Relaxed surfaces of HoOsIrP2 (P4/nmm)

Miller indices refer to the conventional cell with roughly a = 4.2 Å, c = 9.2 Å. A slab's termination, or an adsorbate's site, needn't be the most stable one. Unless it was free, the lattice is the bulk crystal's, which may come from another functional.

A (001) slab (2 Ho, 2 Ir, 2 Os and 4 P atoms), relaxed in RPBE:
10
Lattice="4.1925 0 0 0 4.1925 0 0 0 24.6758" pbc="T T F"
P 3.144 1.048 7.996
Ir 3.144 3.144 8.845
Ho 1.048 1.048 9.907
P 3.144 3.144 11.132
Os 1.048 3.144 12.284
Os 3.144 1.048 12.392
P 1.048 1.048 13.543
Ho 3.144 3.144 14.769
Ir 1.048 1.048 15.831
P 1.048 3.144 16.679

A (001) slab with N added as an adsorbate (4 Ho, 4 Ir, 1 N, 4 Os and 8 P atoms), relaxed in RPBE with the first 14 atoms held:
21
Lattice="4.1925 4.1925 0 -4.1925 4.1925 0 0 0 24.6758" pbc="T T F"
P -1.048 1.048 6.746
P -1.048 5.241 6.746
Ir -1.048 3.144 7.595
Ir 3.144 3.144 7.595
Ho 1.048 1.048 8.657
Ho 1.048 5.241 8.657
P -1.048 3.144 9.882
P 3.144 3.144 9.882
Os -3.144 3.144 11.034
Os 1.048 3.144 11.034
Os -1.048 1.048 11.142
Os -1.048 5.241 11.142
P 1.048 1.048 12.293
P 1.048 5.241 12.293
Ho 3.144 3.144 13.405
Ho -1.048 3.145 13.578
Ir 1.048 1.048 14.566
Ir 1.048 5.24 14.566
P 1.504 3.144 15.609
P 0.592 7.336 15.609
N 3.144 3.145 15.873

A (001) slab with N added as an adsorbate (4 Ho, 4 Ir, 1 N, 4 Os and 8 P atoms), relaxed in RPBE with the first 14 atoms held:
21
Lattice="4.1925 4.1925 0 -4.1925 4.1925 0 0 0 24.6758" pbc="T T F"
P -1.048 1.048 6.746
P -1.048 5.241 6.746
Ir -1.048 3.144 7.595
Ir 3.144 3.144 7.595
Ho 1.048 1.048 8.657
Ho 1.048 5.241 8.657
P -1.048 3.144 9.882
P 3.144 3.144 9.882
Os -3.144 3.144 11.034
Os 1.048 3.144 11.034
Os -1.048 1.048 11.142
Os -1.048 5.241 11.142
P 1.048 1.048 12.293
P 1.048 5.241 12.293
Ho -1.033 3.173 13.494
Ho -1.055 7.235 13.595
Ir -3.099 5.07 14.529
Ir 1.151 5.173 14.599
N 2.242 3.785 15.537
P 1.093 7.199 15.498
P 0.873 2.845 15.661

A (001) slab (4 Ho, 4 Ir, 4 Os and 8 P atoms), relaxed in RPBE with the first 14 atoms held:
20
Lattice="4.1925 4.1925 0 -4.1925 4.1925 0 0 0 24.6758" pbc="T T F"
P -1.048 1.048 6.746
P -1.048 5.241 6.746
Ir -1.048 3.144 7.595
Ir 3.144 3.144 7.595
Ho 1.048 1.048 8.657
Ho 1.048 5.241 8.657
P -1.048 3.144 9.882
P 3.144 3.144 9.882
Os -3.144 3.144 11.034
Os 1.048 3.144 11.034
Os -1.048 1.048 11.142
Os -1.048 5.241 11.142
P 1.048 1.048 12.293
P 1.048 5.241 12.293
Ho -1.048 3.144 13.531
Ho 3.144 3.144 13.52
Ir 1.048 1.048 14.573
Ir 1.048 5.241 14.573
P 1.056 3.144 15.444
P 1.04 7.337 15.444

A (001) slab with O added as an adsorbate (4 Ho, 4 Ir, 1 O, 4 Os and 8 P atoms), relaxed in RPBE with the first 14 atoms held:
21
Lattice="4.1925 4.1925 0 -4.1925 4.1925 0 0 0 24.6758" pbc="T T F"
P -1.048 1.048 6.746
P -1.048 5.241 6.746
Ir -1.048 3.144 7.595
Ir 3.144 3.144 7.595
Ho 1.048 1.048 8.657
Ho 1.048 5.241 8.657
P -1.048 3.144 9.882
P 3.144 3.144 9.882
Os -3.144 3.144 11.034
Os 1.048 3.144 11.034
Os -1.048 1.048 11.142
Os -1.048 5.241 11.142
P 1.048 1.048 12.293
P 1.048 5.241 12.293
Ho -1.023 3.144 13.507
Ho 3.113 3.144 13.509
Ir 1.051 1.061 14.575
Ir 1.051 5.228 14.575
P 1.043 7.337 15.417
P 1.038 3.144 15.555
O 1.028 3.144 17.066

A (001) slab with O added as an adsorbate (4 Ho, 4 Ir, 1 O, 4 Os and 8 P atoms), relaxed in RPBE with the first 14 atoms held:
21
Lattice="4.1925 4.1925 0 -4.1925 4.1925 0 0 0 24.6758" pbc="T T F"
P -1.048 1.048 6.746
P -1.048 5.241 6.746
Ir -1.048 3.144 7.595
Ir 3.144 3.144 7.595
Ho 1.048 1.048 8.657
Ho 1.048 5.241 8.657
P -1.048 3.144 9.882
P 3.144 3.144 9.882
Os -3.144 3.144 11.034
Os 1.048 3.144 11.034
Os -1.048 1.048 11.142
Os -1.048 5.241 11.142
P 1.048 1.048 12.293
P 1.048 5.241 12.293
Ho -1.048 3.145 13.431
Ho 3.144 3.144 13.554
Ir 1.048 1.048 14.571
Ir 1.048 5.24 14.571
P -2.772 3.144 15.57
P 0.676 3.144 15.57
O -1.048 3.143 15.945
